Relaxed crystal structures

Ti5Si2O (Immm), relaxed in r2SCAN:
{"group": "Immm", "cell": {"a": 3.198, "b": 3.976, "c": 17.759}, "sites": [["Ti", "2a", 0, 0, 0], ["Ti", "4i", 0, 0, 0.4052], ["Ti", "4j", 0.5, 0, 0.26], ["Si", "4i", 0, 0, 0.1445], ["O", "2d", 0.5, 0, 0.5]]}

Ti5Si2O (Pbam), relaxed in r2SCAN:
{"group": "Pbam", "cell": {"a": 9.791, "b": 6.886, "c": 3.328}, "sites": [["Ti", "2c", 0, 0.5, 0], ["Ti", "4g", 0.1894, 0.8698, 0], ["Ti", "4h", 0.0658, 0.1966, 0.5], ["Si", "4h", 0.3203, 0.0867, 0.5], ["O", "2a", 0, 0, 0]]}

Ti5Si2O (C2/m), relaxed in r2SCAN:
{"group": "C2/m", "cell": {"a": 17.58, "b": 3.255, "c": 8, "beta": 102.64}, "sites": [["Ti", "4i", 0.0309, 0, 0.2643], ["Ti", "4i", 0.5809, 0, 0.9856], ["Ti", "4i", 0.579, 0, 0.5903], ["Ti", "4i", 0.2033, 0, 0.5498], ["Ti", "4i", 0.2286, 0, 0.1515], ["Si", "4i", 0.1525, 0, 0.827], ["Si", "4i", 0.6465, 0, 0.3069], ["O", "2a", 0, 0, 0], ["O", "2c", 0, 0, 0.5]]}

Ti5Si2O (Cmcm), relaxed in r2SCAN:
{"group": "Cmcm", "cell": {"a": 8.177, "b": 13.773, "c": 7.964}, "sites": [["Ti", "4a", 0, 0, 0], ["Ti", "8f", 0, 0.2026, 0.0517], ["Ti", "16h", 0.2896, 0.8995, 0.0497], ["Ti", "4c", 0, 0.5429, 0.25], ["Ti", "8g", 0.8069, 0.7307, 0.25], ["Si", "4c", 0, 0.8789, 0.25], ["Si", "8g", 0.8143, 0.0578, 0.25], ["Si", "4c", 0, 0.345, 0.25], ["O", "8d", 0.25, 0.25, 0]]}

Ti5Si2O (C2/c), relaxed in r2SCAN:
{"group": "C2/c", "cell": {"a": 7.988, "b": 14.063, "c": 7.97, "beta": 90.19}, "sites": [["Ti", "4a", 0, 0, 0], ["Ti", "8f", 0.0026, 0.196, 0.0482], ["Ti", "8f", 0.2961, 0.9049, 0.0552], ["Ti", "8f", 0.6972, 0.8993, 0.0458], ["Ti", "4e", 0, 0.5385, 0.25], ["Ti", "8f", 0.8098, 0.7308, 0.2529], ["Si", "4e", 0, 0.8786, 0.25], ["Si", "8f", 0.8203, 0.0631, 0.2469], ["Si", "4e", 0, 0.3287, 0.25], ["O", "4b", 0, 0.5, 0], ["O", "4c", 0.25, 0.25, 0]]}

Ti5Si2O (C2/m), relaxed in r2SCAN:
{"group": "C2/m", "cell": {"a": 85.223, "b": 3.27, "c": 8.024, "beta": 92.59}, "sites": [["Ti", "4i", 0.0061, 0, 0.253], ["Ti", "4i", 0.5161, 0, 0.9562], ["Ti", "4i", 0.5161, 0, 0.5592], ["Ti", "4i", 0.553, 0, 0.7753], ["Ti", "4i", 0.5654, 0, 0.2809], ["Ti", "4i", 0.0431, 0, 0.469], ["Ti", "4i", 0.0431, 0, 0.072], ["Ti", "4i", 0.0754, 0, 0.9845], ["Ti", "4i", 0.0752, 0, 0.5873], ["Ti", "4i", 0.1122, 0, 0.8046], ["Ti", "4i", 0.1246, 0, 0.31], ["Ti", "4i", 0.6023, 0, 0.4968], ["Ti", "4i", 0.6024, 0, 0.1004], ["Ti", "4i", 0.6347, 0, 0.0115], ["Ti", "4i", 0.6342, 0, 0.6157], ["Ti", "4i", 0.1591, 0, 0.5278], ["Ti", "4i", 0.1643, 0, 0.1207], ["Ti", "4i", 0.6785, 0, 0.3907], ["Ti", "4i", 0.6726, 0, 0.7971], ["Ti", "4i", 0.1993, 0, 0.9009], ["Ti", "4i", 0.2053, 0, 0.3126], ["Ti", "4i", 0.7192, 0, 0.0594], ["Ti", "4i", 0.7134, 0, 0.6468], ["Ti", "4i", 0.24, 0, 0.5693], ["Ti", "4i", 0.246, 0, 0.1623], ["Si", "4i", 0.0303, 0, 0.7645], ["Si", "4i", 0.5289, 0, 0.2637], ["Si", "4i", 0.5895, 0, 0.7926], ["Si", "4i", 0.0882, 0, 0.2917], ["Si", "4i", 0.1489, 0, 0.824], ["Si", "4i", 0.6479, 0, 0.3078], ["Si", "4i", 0.6885, 0, 0.1044], ["Si", "4i", 0.1894, 0, 0.6048], ["Si", "4i", 0.7293, 0, 0.3548], ["Si", "4i", 0.23, 0, 0.8557], ["O", "2a", 0, 0, 0], ["O", "2c", 0, 0, 0.5], ["O", "4i", 0.5592, 0, 0.028], ["O", "4i", 0.5592, 0, 0.5279], ["O", "4i", 0.1187, 0, 0.0567], ["O", "4i", 0.1182, 0, 0.5584]]}

Ti5Si2O (P21/m), relaxed in r2SCAN:
{"group": "P2_1/m", "cell": {"a": 6.927, "b": 3.224, "c": 10.227, "beta": 102.48}, "sites": [["Ti", "2e", 0.9853, 0.25, 0.8651], ["Ti", "2e", 0.3733, 0.25, 0.2382], ["Ti", "2e", 0.3316, 0.75, 0.9956], ["Ti", "2e", 0.6114, 0.75, 0.4411], ["Ti", "2e", 0.9061, 0.25, 0.3519], ["Si", "2e", 0.65, 0.75, 0.1988], ["Si", "2e", 0.209, 0.75, 0.3844], ["O", "2e", 0.164, 0.25, 0.0586]]}

Ti5Si2O (C2/m), relaxed in r2SCAN:
{"group": "C2/m", "cell": {"a": 10.242, "b": 3.299, "c": 7.139, "beta": 111.6}, "sites": [["Ti", "4i", 0.1363, 0, 0.3062], ["Ti", "4i", 0.3816, 0, 0.0555], ["Ti", "2d", 0, 0.5, 0.5], ["Si", "4i", 0.8222, 0, 0.2925], ["O", "2a", 0, 0, 0]]}

Ti5Si2O (Pnma), relaxed in r2SCAN:
{"group": "Pnma", "cell": {"a": 7.999, "b": 3.26, "c": 17.131}, "sites": [["Ti", "4c", 0.1283, 0.25, 0.219], ["Ti", "4c", 0.4332, 0.75, 0.1689], ["Ti", "4c", 0.8281, 0.75, 0.1714], ["Ti", "4c", 0.9278, 0.25, 0.0471], ["Ti", "4c", 0.3388, 0.25, 0.0207], ["Si", "4c", 0.6268, 0.25, 0.0979], ["Si", "4c", 0.1436, 0.75, 0.1032], ["O", "4c", 0.3781, 0.25, 0.2476]]}

Ti5Si2O (Pnma), relaxed in r2SCAN:
{"group": "Pnma", "cell": {"a": 10.998, "b": 4.966, "c": 8.193}, "sites": [["Ti", "4c", 0.0243, 0.25, 0.199], ["Ti", "4c", 0.0312, 0.25, 0.5786], ["Ti", "4c", 0.1165, 0.25, 0.876], ["Ti", "4c", 0.309, 0.25, 0.1573], ["Ti", "4c", 0.3393, 0.25, 0.5841], ["Si", "8d", 0.1793, 0.4999, 0.3797], ["O", "4a", 0, 0, 0]]}
